Relaxed structures from a DFT study of an adlayer of atomic I on Ru(0001)

They can include metastable forms and reference structures, such as a clean host or a free molecule. Learned potentials proposed many of the starting structures, and made any amorphous part.

A slab (IRu64), relaxed in rev-vdW-DF2 with the first 32 atoms held:
65
Lattice="10.8425 0 0 -5.4212 9.3898 0 0 0 22.5" pbc="T T F"
Ru 0 1.565 6
Ru 2.711 1.565 6
Ru 5.421 1.565 6
Ru 8.132 1.565 6
Ru -1.355 3.912 6
Ru 1.355 3.912 6
Ru 4.066 3.912 6
Ru 6.777 3.912 6
Ru -2.711 6.26 6
Ru 0 6.26 6
Ru 2.711 6.26 6
Ru 5.421 6.26 6
Ru -4.066 8.607 6
Ru -1.355 8.607 6
Ru 1.355 8.607 6
Ru 4.066 8.607 6
Ru 1.355 0.783 8.138
Ru 4.066 0.783 8.138
Ru 6.777 0.783 8.138
Ru 9.487 0.783 8.138
Ru 0 3.13 8.138
Ru 2.711 3.13 8.138
Ru 5.421 3.13 8.138
Ru 8.132 3.13 8.138
Ru -1.355 5.477 8.138
Ru 1.355 5.477 8.138
Ru 4.066 5.477 8.138
Ru 6.777 5.477 8.138
Ru -2.711 7.825 8.138
Ru 0 7.825 8.138
Ru 2.711 7.825 8.138
Ru 5.421 7.825 8.138
Ru 0.009 1.559 10.27
Ru 2.719 1.561 10.267
Ru 5.427 1.56 10.266
Ru 8.135 1.559 10.271
Ru -1.349 3.909 10.258
Ru 1.365 3.907 10.27
Ru 4.074 3.907 10.273
Ru 6.78 3.906 10.27
Ru -2.703 6.26 10.27
Ru 0.006 6.261 10.27
Ru 2.718 6.256 10.271
Ru 5.428 6.257 10.272
Ru -4.057 8.604 10.273
Ru -1.348 8.605 10.266
Ru 1.361 8.604 10.273
Ru 4.073 8.603 10.271
Ru 9.49 0.742 12.324
Ru 1.368 0.773 12.328
Ru 4.067 0.782 12.336
Ru 6.77 0.772 12.33
Ru 2.726 3.125 12.328
Ru 5.413 3.125 12.329
Ru 1.392 5.496 12.323
Ru 4.069 5.471 12.333
Ru 6.75 5.493 12.322
Ru -2.71 7.835 12.329
Ru 0.006 7.837 12.33
Ru 2.713 7.824 12.332
Ru 5.429 7.826 12.333
Ru 0.028 3.115 12.355
Ru 8.111 3.115 12.356
Ru -1.352 5.504 12.356
I -1.348 3.908 14.56

A slab (IRu64), relaxed in rev-vdW-DF2 with the first 32 atoms held:
65
Lattice="10.8425 0 0 -5.4212 9.3898 0 0 0 22.5" pbc="T T F"
Ru 0 1.565 6
Ru 2.711 1.565 6
Ru 5.421 1.565 6
Ru 8.132 1.565 6
Ru -1.355 3.912 6
Ru 1.355 3.912 6
Ru 4.066 3.912 6
Ru 6.777 3.912 6
Ru -2.711 6.26 6
Ru 0 6.26 6
Ru 2.711 6.26 6
Ru 5.421 6.26 6
Ru -4.066 8.607 6
Ru -1.355 8.607 6
Ru 1.355 8.607 6
Ru 4.066 8.607 6
Ru 1.355 0.783 8.138
Ru 4.066 0.783 8.138
Ru 6.777 0.783 8.138
Ru 9.487 0.783 8.138
Ru 0 3.13 8.138
Ru 2.711 3.13 8.138
Ru 5.421 3.13 8.138
Ru 8.132 3.13 8.138
Ru -1.355 5.477 8.138
Ru 1.355 5.477 8.138
Ru 4.066 5.477 8.138
Ru 6.777 5.477 8.138
Ru -2.711 7.825 8.138
Ru 0 7.825 8.138
Ru 2.711 7.825 8.138
Ru 5.421 7.825 8.138
Ru -0.003 1.567 10.261
Ru 2.717 1.567 10.272
Ru 5.437 1.567 10.264
Ru 8.139 1.555 10.275
Ru -1.343 3.91 10.275
Ru 1.365 3.904 10.27
Ru 4.072 3.905 10.269
Ru 6.78 3.911 10.273
Ru -2.705 6.245 10.264
Ru 0.005 6.26 10.269
Ru 2.718 6.256 10.268
Ru 5.431 6.258 10.269
Ru -4.064 8.601 10.272
Ru -1.343 8.6 10.27
Ru 1.358 8.603 10.269
Ru 4.078 8.602 10.27
Ru 1.34 0.791 12.346
Ru 4.088 0.79 12.345
Ru 6.793 0.779 12.329
Ru 9.478 0.78 12.329
Ru -0.003 3.14 12.329
Ru 5.433 3.14 12.329
Ru 8.137 3.128 12.332
Ru 2.716 3.166 12.335
Ru -1.346 5.464 12.328
Ru 1.357 5.476 12.332
Ru 4.068 5.476 12.332
Ru 6.774 5.462 12.329
Ru -2.706 7.802 12.345
Ru 0.034 7.806 12.332
Ru 2.713 7.825 12.332
Ru 5.394 7.803 12.335
I 2.709 0.001 14.56

A slab (I2Ru64), relaxed in rev-vdW-DF2 with the first 32 atoms held:
66
Lattice="10.8425 0 0 -5.4212 9.3898 0 0 0 22.5" pbc="T T F"
Ru 0 1.565 6
Ru 2.711 1.565 6
Ru 5.421 1.565 6
Ru 8.132 1.565 6
Ru -1.355 3.912 6
Ru 1.355 3.912 6
Ru 4.066 3.912 6
Ru 6.777 3.912 6
Ru -2.711 6.26 6
Ru 0 6.26 6
Ru 2.711 6.26 6
Ru 5.421 6.26 6
Ru -4.066 8.607 6
Ru -1.355 8.607 6
Ru 1.355 8.607 6
Ru 4.066 8.607 6
Ru 1.355 0.783 8.138
Ru 4.066 0.783 8.138
Ru 6.777 0.783 8.138
Ru 9.487 0.783 8.138
Ru 0 3.13 8.138
Ru 2.711 3.13 8.138
Ru 5.421 3.13 8.138
Ru 8.132 3.13 8.138
Ru -1.355 5.477 8.138
Ru 1.355 5.477 8.138
Ru 4.066 5.477 8.138
Ru 6.777 5.477 8.138
Ru -2.711 7.825 8.138
Ru 0 7.825 8.138
Ru 2.711 7.825 8.138
Ru 5.421 7.825 8.138
Ru -0.001 1.558 10.268
Ru 2.723 1.558 10.27
Ru 5.425 1.558 10.269
Ru 8.142 1.558 10.267
Ru -1.343 3.913 10.27
Ru 1.362 3.906 10.262
Ru 4.065 3.913 10.267
Ru 6.783 3.916 10.273
Ru -2.706 6.254 10.271
Ru 0.003 6.265 10.274
Ru 2.722 6.265 10.276
Ru 5.433 6.253 10.272
Ru -4.059 8.607 10.27
Ru -1.344 8.607 10.273
Ru 1.361 8.596 10.261
Ru 4.068 8.608 10.272
Ru 1.356 0.747 12.321
Ru 4.045 0.753 12.33
Ru 6.779 0.76 12.348
Ru 9.512 0.754 12.329
Ru -0.002 3.116 12.348
Ru 2.721 3.116 12.347
Ru 5.418 3.14 12.338
Ru 8.141 3.14 12.338
Ru -1.374 5.509 12.319
Ru 4.096 5.51 12.319
Ru 6.782 5.511 12.334
Ru -2.704 7.828 12.332
Ru -0.008 7.824 12.325
Ru 2.725 7.827 12.325
Ru 5.423 7.826 12.331
Ru 1.362 5.506 12.355
I 6.776 2.348 14.562
I 1.36 3.923 14.567

A slab (I2Ru64), relaxed in rev-vdW-DF2 with the first 32 atoms held:
66
Lattice="10.8425 0 0 -5.4212 9.3898 0 0 0 22.5" pbc="T T F"
Ru 0 1.565 6
Ru 2.711 1.565 6
Ru 5.421 1.565 6
Ru 8.132 1.565 6
Ru -1.355 3.912 6
Ru 1.355 3.912 6
Ru 4.066 3.912 6
Ru 6.777 3.912 6
Ru -2.711 6.26 6
Ru 0 6.26 6
Ru 2.711 6.26 6
Ru 5.421 6.26 6
Ru -4.066 8.607 6
Ru -1.355 8.607 6
Ru 1.355 8.607 6
Ru 4.066 8.607 6
Ru 1.355 0.783 8.138
Ru 4.066 0.783 8.138
Ru 6.777 0.783 8.138
Ru 9.487 0.783 8.138
Ru 0 3.13 8.138
Ru 2.711 3.13 8.138
Ru 5.421 3.13 8.138
Ru 8.132 3.13 8.138
Ru -1.355 5.477 8.138
Ru 1.355 5.477 8.138
Ru 4.066 5.477 8.138
Ru 6.777 5.477 8.138
Ru -2.711 7.825 8.138
Ru 0 7.825 8.138
Ru 2.711 7.825 8.138
Ru 5.421 7.825 8.138
Ru -0.001 1.562 10.271
Ru 2.727 1.562 10.274
Ru 5.422 1.557 10.271
Ru 8.145 1.557 10.268
Ru -1.339 3.916 10.264
Ru 1.361 3.893 10.27
Ru 4.062 3.916 10.261
Ru 6.783 3.912 10.271
Ru -2.699 6.251 10.27
Ru -0.002 6.254 10.276
Ru 2.727 6.254 10.275
Ru 5.426 6.252 10.27
Ru -4.059 8.597 10.275
Ru -1.357 8.611 10.263
Ru 1.361 8.598 10.269
Ru 4.08 8.612 10.264
Ru 1.358 0.782 12.331
Ru 4.031 0.771 12.332
Ru 6.782 0.783 12.333
Ru 9.529 0.775 12.329
Ru 0.009 3.111 12.324
Ru 2.709 3.113 12.324
Ru 5.403 3.139 12.348
Ru 8.155 3.14 12.345
Ru -1.376 5.468 12.331
Ru 1.361 5.452 12.343
Ru 4.096 5.469 12.327
Ru 6.78 5.511 12.333
Ru -2.72 7.821 12.328
Ru -0.02 7.821 12.342
Ru 2.739 7.821 12.341
Ru 5.434 7.821 12.328
I 6.779 2.345 14.566
I 1.353 7.039 14.563

A slab (I2Ru64), relaxed in rev-vdW-DF2 with the first 32 atoms held:
66
Lattice="10.8425 0 0 -5.4212 9.3898 0 0 0 22.5" pbc="T T F"
Ru 0 1.565 6
Ru 2.711 1.565 6
Ru 5.421 1.565 6
Ru 8.132 1.565 6
Ru -1.355 3.912 6
Ru 1.355 3.912 6
Ru 4.066 3.912 6
Ru 6.777 3.912 6
Ru -2.711 6.26 6
Ru 0 6.26 6
Ru 2.711 6.26 6
Ru 5.421 6.26 6
Ru -4.066 8.607 6
Ru -1.355 8.607 6
Ru 1.355 8.607 6
Ru 4.066 8.607 6
Ru 1.355 0.783 8.138
Ru 4.066 0.783 8.138
Ru 6.777 0.783 8.138
Ru 9.487 0.783 8.138
Ru 0 3.13 8.138
Ru 2.711 3.13 8.138
Ru 5.421 3.13 8.138
Ru 8.132 3.13 8.138
Ru -1.355 5.477 8.138
Ru 1.355 5.477 8.138
Ru 4.066 5.477 8.138
Ru 6.777 5.477 8.138
Ru -2.711 7.825 8.138
Ru 0 7.825 8.138
Ru 2.711 7.825 8.138
Ru 5.421 7.825 8.138
Ru 0.01 1.557 10.274
Ru 2.717 1.559 10.266
Ru 5.424 1.56 10.256
Ru 8.139 1.557 10.272
Ru -1.346 3.91 10.259
Ru 1.365 3.906 10.274
Ru 4.072 3.912 10.27
Ru 6.779 3.913 10.273
Ru -2.706 6.262 10.275
Ru 0.006 6.262 10.273
Ru 2.721 6.257 10.275
Ru 5.428 6.257 10.27
Ru -4.058 8.604 10.27
Ru -1.351 8.603 10.267
Ru 1.363 8.601 10.271
Ru 4.073 8.603 10.269
Ru 9.503 0.739 12.321
Ru 1.357 0.77 12.324
Ru 6.798 0.766 12.349
Ru 2.698 3.142 12.318
Ru 8.147 3.133 12.331
Ru 5.419 3.153 12.35
Ru 1.395 5.498 12.323
Ru 4.065 5.482 12.33
Ru 6.755 5.506 12.322
Ru -2.721 7.827 12.327
Ru 0.007 7.8 12.322
Ru 2.721 7.815 12.328
Ru 5.427 7.828 12.336
Ru 4.047 0.77 12.36
Ru 0.029 3.114 12.355
Ru -1.347 5.505 12.355
I 5.434 1.562 14.565
I -1.347 3.916 14.57

A slab (I2Ru64), relaxed in rev-vdW-DF2 with the first 32 atoms held:
66
Lattice="10.8425 0 0 -5.4212 9.3898 0 0 0 22.5" pbc="T T F"
Ru 0 1.565 6
Ru 2.711 1.565 6
Ru 5.421 1.565 6
Ru 8.132 1.565 6
Ru -1.355 3.912 6
Ru 1.355 3.912 6
Ru 4.066 3.912 6
Ru 6.777 3.912 6
Ru -2.711 6.26 6
Ru 0 6.26 6
Ru 2.711 6.26 6
Ru 5.421 6.26 6
Ru -4.066 8.607 6
Ru -1.355 8.607 6
Ru 1.355 8.607 6
Ru 4.066 8.607 6
Ru 1.355 0.783 8.138
Ru 4.066 0.783 8.138
Ru 6.777 0.783 8.138
Ru 9.487 0.783 8.138
Ru 0 3.13 8.138
Ru 2.711 3.13 8.138
Ru 5.421 3.13 8.138
Ru 8.132 3.13 8.138
Ru -1.355 5.477 8.138
Ru 1.355 5.477 8.138
Ru 4.066 5.477 8.138
Ru 6.777 5.477 8.138
Ru -2.711 7.825 8.138
Ru 0 7.825 8.138
Ru 2.711 7.825 8.138
Ru 5.421 7.825 8.138
Ru 0.016 1.557 10.271
Ru 2.709 1.557 10.272
Ru 5.438 1.556 10.27
Ru 8.13 1.557 10.272
Ru -1.348 3.912 10.273
Ru 1.361 3.921 10.264
Ru 4.073 3.913 10.274
Ru 6.782 3.921 10.265
Ru -2.706 6.255 10.274
Ru 0.012 6.256 10.275
Ru 2.716 6.255 10.275
Ru 5.433 6.255 10.275
Ru -4.059 8.609 10.267
Ru -1.35 8.595 10.263
Ru 1.362 8.61 10.267
Ru 4.071 8.595 10.263
Ru 1.358 0.736 12.334
Ru 6.778 0.736 12.334
Ru 4.07 0.76 12.344
Ru 9.491 0.76 12.345
Ru 0.008 3.145 12.336
Ru 2.71 3.146 12.337
Ru 5.43 3.143 12.335
Ru 8.131 3.146 12.337
Ru -1.347 5.511 12.332
Ru 1.361 5.502 12.329
Ru 4.073 5.513 12.332
Ru 6.782 5.502 12.329
Ru -2.716 7.813 12.328
Ru 0.009 7.816 12.327
Ru 2.706 7.813 12.327
Ru 5.43 7.815 12.327
I -1.356 2.352 14.563
I 4.066 2.353 14.562

A slab (I3Ru64), relaxed in rev-vdW-DF2 with the first 32 atoms held:
67
Lattice="10.8425 0 0 -5.4212 9.3898 0 0 0 22.5" pbc="T T F"
Ru 0 1.565 6
Ru 2.711 1.565 6
Ru 5.421 1.565 6
Ru 8.132 1.565 6
Ru -1.355 3.912 6
Ru 1.355 3.912 6
Ru 4.066 3.912 6
Ru 6.777 3.912 6
Ru -2.711 6.26 6
Ru 0 6.26 6
Ru 2.711 6.26 6
Ru 5.421 6.26 6
Ru -4.066 8.607 6
Ru -1.355 8.607 6
Ru 1.355 8.607 6
Ru 4.066 8.607 6
Ru 1.355 0.783 8.138
Ru 4.066 0.783 8.138
Ru 6.777 0.783 8.138
Ru 9.487 0.783 8.138
Ru 0 3.13 8.138
Ru 2.711 3.13 8.138
Ru 5.421 3.13 8.138
Ru 8.132 3.13 8.138
Ru -1.355 5.477 8.138
Ru 1.355 5.477 8.138
Ru 4.066 5.477 8.138
Ru 6.777 5.477 8.138
Ru -2.711 7.825 8.138
Ru 0 7.825 8.138
Ru 2.711 7.825 8.138
Ru 5.421 7.825 8.138
Ru 0.008 1.565 10.271
Ru 2.713 1.561 10.27
Ru 5.43 1.56 10.275
Ru 8.14 1.563 10.271
Ru -1.347 3.907 10.27
Ru 1.358 3.908 10.272
Ru 4.068 3.906 10.258
Ru 6.785 3.904 10.273
Ru -2.701 6.256 10.258
Ru 0.007 6.254 10.271
Ru 2.711 6.256 10.273
Ru 5.426 6.256 10.273
Ru -4.058 8.61 10.274
Ru -1.349 8.608 10.274
Ru 1.359 8.602 10.274
Ru 4.07 8.608 10.259
Ru 1.377 0.804 12.319
Ru 4.073 0.754 12.321
Ru 6.758 0.788 12.318
Ru 0.003 3.131 12.321
Ru 5.443 3.111 12.35
Ru 8.143 3.099 12.317
Ru 1.332 5.478 12.317
Ru 4.064 5.462 12.327
Ru 6.795 5.477 12.326
Ru -2.699 7.849 12.349
Ru 0.025 7.843 12.321
Ru 5.417 7.833 12.327
Ru 9.491 0.809 12.361
Ru 2.691 3.112 12.36
Ru -1.332 5.464 12.36
Ru 2.687 7.813 12.351
I 4.072 3.908 14.575
I -2.714 6.267 14.574
I 4.072 8.6 14.573

A slab (I3Ru64), relaxed in rev-vdW-DF2 with the first 32 atoms held:
67
Lattice="10.8425 0 0 -5.4212 9.3898 0 0 0 22.5" pbc="T T F"
Ru 0 1.565 6
Ru 2.711 1.565 6
Ru 5.421 1.565 6
Ru 8.132 1.565 6
Ru -1.355 3.912 6
Ru 1.355 3.912 6
Ru 4.066 3.912 6
Ru 6.777 3.912 6
Ru -2.711 6.26 6
Ru 0 6.26 6
Ru 2.711 6.26 6
Ru 5.421 6.26 6
Ru -4.066 8.607 6
Ru -1.355 8.607 6
Ru 1.355 8.607 6
Ru 4.066 8.607 6
Ru 1.355 0.783 8.138
Ru 4.066 0.783 8.138
Ru 6.777 0.783 8.138
Ru 9.487 0.783 8.138
Ru 0 3.13 8.138
Ru 2.711 3.13 8.138
Ru 5.421 3.13 8.138
Ru 8.132 3.13 8.138
Ru -1.355 5.477 8.138
Ru 1.355 5.477 8.138
Ru 4.066 5.477 8.138
Ru 6.777 5.477 8.138
Ru -2.711 7.825 8.138
Ru 0 7.825 8.138
Ru 2.711 7.825 8.138
Ru 5.421 7.825 8.138
Ru 5.427 1.546 10.268
Ru 0.01 1.567 10.277
Ru 2.73 1.566 10.266
Ru 8.127 1.57 10.266
Ru -1.351 3.896 10.265
Ru 1.363 3.908 10.269
Ru 4.066 3.909 10.275
Ru 6.793 3.907 10.272
Ru -2.7 6.259 10.268
Ru 0.01 6.25 10.274
Ru 2.707 6.263 10.263
Ru 5.426 6.252 10.27
Ru -4.063 8.606 10.265
Ru -1.352 8.612 10.273
Ru 1.376 8.61 10.269
Ru 4.068 8.596 10.276
Ru 1.373 0.803 12.342
Ru 4.075 0.805 12.325
Ru 6.783 0.782 12.319
Ru 9.47 0.791 12.347
Ru 2.689 3.123 12.329
Ru 5.426 3.103 12.345
Ru 8.152 3.109 12.324
Ru 0.012 3.155 12.328
Ru -1.34 5.453 12.344
Ru 1.375 5.457 12.325
Ru 4.043 5.476 12.345
Ru 6.783 5.463 12.33
Ru -2.698 7.832 12.331
Ru 0.025 7.835 12.345
Ru 2.69 7.813 12.326
Ru 5.415 7.827 12.331
I 5.426 4.691 14.568
I -1.36 7.05 14.568
I -5.418 9.386 14.568

A slab (I3Ru64), relaxed in rev-vdW-DF2 with the first 32 atoms held:
67
Lattice="10.8425 0 0 -5.4212 9.3898 0 0 0 22.5" pbc="T T F"
Ru 0 1.565 6
Ru 2.711 1.565 6
Ru 5.421 1.565 6
Ru 8.132 1.565 6
Ru -1.355 3.912 6
Ru 1.355 3.912 6
Ru 4.066 3.912 6
Ru 6.777 3.912 6
Ru -2.711 6.26 6
Ru 0 6.26 6
Ru 2.711 6.26 6
Ru 5.421 6.26 6
Ru -4.066 8.607 6
Ru -1.355 8.607 6
Ru 1.355 8.607 6
Ru 4.066 8.607 6
Ru 1.355 0.783 8.138
Ru 4.066 0.783 8.138
Ru 6.777 0.783 8.138
Ru 9.487 0.783 8.138
Ru 0 3.13 8.138
Ru 2.711 3.13 8.138
Ru 5.421 3.13 8.138
Ru 8.132 3.13 8.138
Ru -1.355 5.477 8.138
Ru 1.355 5.477 8.138
Ru 4.066 5.477 8.138
Ru 6.777 5.477 8.138
Ru -2.711 7.825 8.138
Ru 0 7.825 8.138
Ru 2.711 7.825 8.138
Ru 5.421 7.825 8.138
Ru 0 1.559 10.27
Ru 2.723 1.561 10.265
Ru 5.423 1.56 10.271
Ru 8.14 1.556 10.267
Ru -1.343 3.908 10.278
Ru 1.363 3.905 10.262
Ru 4.063 3.914 10.267
Ru 6.778 3.915 10.277
Ru -2.707 6.259 10.26
Ru 0.006 6.263 10.274
Ru 2.721 6.263 10.276
Ru 5.425 6.252 10.27
Ru -4.059 8.61 10.271
Ru -1.344 8.612 10.272
Ru 1.359 8.595 10.263
Ru 4.069 8.606 10.276
Ru 1.353 0.761 12.317
Ru 4.049 0.771 12.324
Ru 6.776 0.755 12.343
Ru 9.516 0.754 12.326
Ru 0.004 3.111 12.346
Ru 5.413 3.131 12.338
Ru 8.14 3.105 12.326
Ru -1.361 5.49 12.329
Ru 1.367 5.505 12.349
Ru 4.085 5.506 12.318
Ru 0.025 7.842 12.316
Ru 2.725 7.822 12.325
Ru 5.393 7.841 12.319
Ru 2.719 3.116 12.352
Ru 6.766 5.494 12.35
Ru -2.702 7.859 12.353
I 6.768 2.312 14.567
I 1.353 3.931 14.57
I -2.694 6.31 14.58

A slab (I3Ru64), relaxed in rev-vdW-DF2 with the first 32 atoms held:
67
Lattice="10.8425 0 0 -5.4212 9.3898 0 0 0 22.5" pbc="T T F"
Ru 0 1.565 6
Ru 2.711 1.565 6
Ru 5.421 1.565 6
Ru 8.132 1.565 6
Ru -1.355 3.912 6
Ru 1.355 3.912 6
Ru 4.066 3.912 6
Ru 6.777 3.912 6
Ru -2.711 6.26 6
Ru 0 6.26 6
Ru 2.711 6.26 6
Ru 5.421 6.26 6
Ru -4.066 8.607 6
Ru -1.355 8.607 6
Ru 1.355 8.607 6
Ru 4.066 8.607 6
Ru 1.355 0.783 8.138
Ru 4.066 0.783 8.138
Ru 6.777 0.783 8.138
Ru 9.487 0.783 8.138
Ru 0 3.13 8.138
Ru 2.711 3.13 8.138
Ru 5.421 3.13 8.138
Ru 8.132 3.13 8.138
Ru -1.355 5.477 8.138
Ru 1.355 5.477 8.138
Ru 4.066 5.477 8.138
Ru 6.777 5.477 8.138
Ru -2.711 7.825 8.138
Ru 0 7.825 8.138
Ru 2.711 7.825 8.138
Ru 5.421 7.825 8.138
Ru 2.72 1.549 10.266
Ru 0.009 1.567 10.272
Ru 5.419 1.557 10.271
Ru 8.138 1.561 10.271
Ru -1.339 3.903 10.268
Ru 1.355 3.901 10.275
Ru 4.067 3.912 10.264
Ru 6.782 3.918 10.271
Ru -2.711 6.248 10.276
Ru 0.001 6.259 10.268
Ru 2.721 6.266 10.275
Ru 5.44 6.26 10.266
Ru -4.071 8.61 10.268
Ru -1.345 8.614 10.276
Ru 1.371 8.598 10.268
Ru 4.069 8.599 10.272
Ru 1.344 0.782 12.324
Ru 4.04 0.789 12.33
Ru 6.789 0.769 12.338
Ru 9.519 0.764 12.326
Ru -0.007 3.093 12.329
Ru 2.702 3.104 12.341
Ru 5.425 3.128 12.331
Ru 8.15 3.126 12.338
Ru -1.354 5.465 12.332
Ru 1.363 5.473 12.329
Ru 4.084 5.498 12.341
Ru 6.758 5.497 12.33
Ru -2.725 7.833 12.345
Ru 0.011 7.83 12.332
Ru 2.739 7.85 12.329
Ru 5.416 7.835 12.324
I 6.772 2.35 14.571
I 2.706 4.697 14.565
I -1.349 7.038 14.568

A slab (I4Ru64), relaxed in rev-vdW-DF2 with the first 32 atoms held:
68
Lattice="10.8425 0 0 -5.4212 9.3898 0 0 0 22.5" pbc="T T F"
Ru 0 1.565 6
Ru 2.711 1.565 6
Ru 5.421 1.565 6
Ru 8.132 1.565 6
Ru -1.355 3.912 6
Ru 1.355 3.912 6
Ru 4.066 3.912 6
Ru 6.777 3.912 6
Ru -2.711 6.26 6
Ru 0 6.26 6
Ru 2.711 6.26 6
Ru 5.421 6.26 6
Ru -4.066 8.607 6
Ru -1.355 8.607 6
Ru 1.355 8.607 6
Ru 4.066 8.607 6
Ru 1.355 0.783 8.138
Ru 4.066 0.783 8.138
Ru 6.777 0.783 8.138
Ru 9.487 0.783 8.138
Ru 0 3.13 8.138
Ru 2.711 3.13 8.138
Ru 5.421 3.13 8.138
Ru 8.132 3.13 8.138
Ru -1.355 5.477 8.138
Ru 1.355 5.477 8.138
Ru 4.066 5.477 8.138
Ru 6.777 5.477 8.138
Ru -2.711 7.825 8.138
Ru 0 7.825 8.138
Ru 2.711 7.825 8.138
Ru 5.421 7.825 8.138
Ru 0.003 1.567 10.27
Ru 2.727 1.564 10.271
Ru 5.421 1.558 10.276
Ru 8.131 1.563 10.266
Ru -1.346 3.906 10.273
Ru 1.363 3.905 10.259
Ru 4.061 3.915 10.271
Ru 6.779 3.915 10.278
Ru 5.42 6.245 10.274
Ru -2.707 6.258 10.261
Ru 0.005 6.264 10.27
Ru 2.723 6.265 10.271
Ru -4.056 8.605 10.27
Ru -1.346 8.614 10.267
Ru 1.361 8.596 10.265
Ru 4.062 8.603 10.272
Ru 1.368 0.77 12.328
Ru 4.062 0.766 12.323
Ru 6.764 0.756 12.338
Ru 9.488 0.773 12.326
Ru 0.011 3.141 12.336
Ru 2.716 3.127 12.346
Ru 5.414 3.132 12.337
Ru 8.132 3.115 12.322
Ru -1.362 5.486 12.323
Ru 1.37 5.505 12.342
Ru 4.072 5.49 12.316
Ru 6.773 5.489 12.345
Ru -2.683 7.835 12.341
Ru 0.021 7.844 12.312
Ru 2.69 7.805 12.321
Ru 5.394 7.814 12.325
I 6.762 2.316 14.569
I 1.367 3.963 14.579
I -2.66 6.279 14.585
I 5.371 9.38 14.572

A slab (I4Ru64), relaxed in rev-vdW-DF2 with the first 32 atoms held:
68
Lattice="10.8425 0 0 -5.4212 9.3898 0 0 0 22.5" pbc="T T F"
Ru 0 1.565 6
Ru 2.711 1.565 6
Ru 5.421 1.565 6
Ru 8.132 1.565 6
Ru -1.355 3.912 6
Ru 1.355 3.912 6
Ru 4.066 3.912 6
Ru 6.777 3.912 6
Ru -2.711 6.26 6
Ru 0 6.26 6
Ru 2.711 6.26 6
Ru 5.421 6.26 6
Ru -4.066 8.607 6
Ru -1.355 8.607 6
Ru 1.355 8.607 6
Ru 4.066 8.607 6
Ru 1.355 0.783 8.138
Ru 4.066 0.783 8.138
Ru 6.777 0.783 8.138
Ru 9.487 0.783 8.138
Ru 0 3.13 8.138
Ru 2.711 3.13 8.138
Ru 5.421 3.13 8.138
Ru 8.132 3.13 8.138
Ru -1.355 5.477 8.138
Ru 1.355 5.477 8.138
Ru 4.066 5.477 8.138
Ru 6.777 5.477 8.138
Ru -2.711 7.825 8.138
Ru 0 7.825 8.138
Ru 2.711 7.825 8.138
Ru 5.421 7.825 8.138
Ru -0.006 1.555 10.265
Ru 2.715 1.575 10.274
Ru 5.433 1.566 10.272
Ru 8.15 1.551 10.274
Ru -1.343 3.914 10.272
Ru 1.373 3.899 10.274
Ru 4.06 3.903 10.265
Ru 6.781 3.923 10.274
Ru 5.439 6.246 10.274
Ru -2.717 6.25 10.265
Ru 0.005 6.27 10.274
Ru 2.723 6.261 10.272
Ru -4.054 8.609 10.272
Ru -1.337 8.594 10.274
Ru 1.349 8.598 10.265
Ru 4.071 8.617 10.274
Ru 1.35 0.791 12.334
Ru 4.067 0.777 12.331
Ru 6.783 0.767 12.333
Ru 9.504 0.79 12.329
Ru 0.006 3.115 12.333
Ru 2.728 3.137 12.329
Ru 5.414 3.138 12.335
Ru 8.133 3.123 12.331
Ru -1.361 5.486 12.334
Ru 1.356 5.472 12.331
Ru 4.073 5.462 12.333
Ru 6.794 5.485 12.329
Ru -2.705 7.81 12.333
Ru 0.018 7.831 12.329
Ru 2.704 7.834 12.335
Ru 5.422 7.818 12.331
I 2.711 0.003 14.574
I 6.777 2.35 14.574
I 0 4.698 14.574
I 4.067 7.045 14.574

A slab (I4Ru64), relaxed in rev-vdW-DF2 with the first 32 atoms held:
68
Lattice="10.8425 0 0 -5.4212 9.3898 0 0 0 22.5" pbc="T T F"
Ru 0 1.565 6
Ru 2.711 1.565 6
Ru 5.421 1.565 6
Ru 8.132 1.565 6
Ru -1.355 3.912 6
Ru 1.355 3.912 6
Ru 4.066 3.912 6
Ru 6.777 3.912 6
Ru -2.711 6.26 6
Ru 0 6.26 6
Ru 2.711 6.26 6
Ru 5.421 6.26 6
Ru -4.066 8.607 6
Ru -1.355 8.607 6
Ru 1.355 8.607 6
Ru 4.066 8.607 6
Ru 1.355 0.783 8.138
Ru 4.066 0.783 8.138
Ru 6.777 0.783 8.138
Ru 9.487 0.783 8.138
Ru 0 3.13 8.138
Ru 2.711 3.13 8.138
Ru 5.421 3.13 8.138
Ru 8.132 3.13 8.138
Ru -1.355 5.477 8.138
Ru 1.355 5.477 8.138
Ru 4.066 5.477 8.138
Ru 6.777 5.477 8.138
Ru -2.711 7.825 8.138
Ru 0 7.825 8.138
Ru 2.711 7.825 8.138
Ru 5.421 7.825 8.138
Ru 0.006 1.567 10.274
Ru 2.727 1.563 10.276
Ru 5.427 1.563 10.274
Ru 8.132 1.571 10.275
Ru -1.354 3.901 10.268
Ru 1.363 3.906 10.257
Ru 4.074 3.909 10.273
Ru 6.782 3.905 10.274
Ru 5.421 6.246 10.275
Ru -2.709 6.256 10.257
Ru 0.005 6.258 10.268
Ru 2.725 6.258 10.267
Ru -4.055 8.601 10.272
Ru -1.355 8.612 10.266
Ru 1.362 8.608 10.258
Ru 4.066 8.601 10.275
Ru 1.374 0.764 12.326
Ru 4.068 0.801 12.316
Ru 9.497 0.801 12.329
Ru -0.002 3.14 12.337
Ru 5.423 3.126 12.321
Ru 8.119 3.115 12.318
Ru -1.366 5.472 12.319
Ru 1.368 5.465 12.318
Ru 4.088 5.469 12.316
Ru -2.693 7.825 12.338
Ru 0.008 7.837 12.318
Ru 2.707 7.81 12.34
Ru 5.407 7.816 12.326
Ru 6.775 0.804 12.354
Ru 2.735 3.126 12.353
Ru 6.763 5.457 12.353
I 0.004 0 14.574
I 1.367 3.957 14.58
I -2.677 6.226 14.578
I 1.317 8.593 14.58
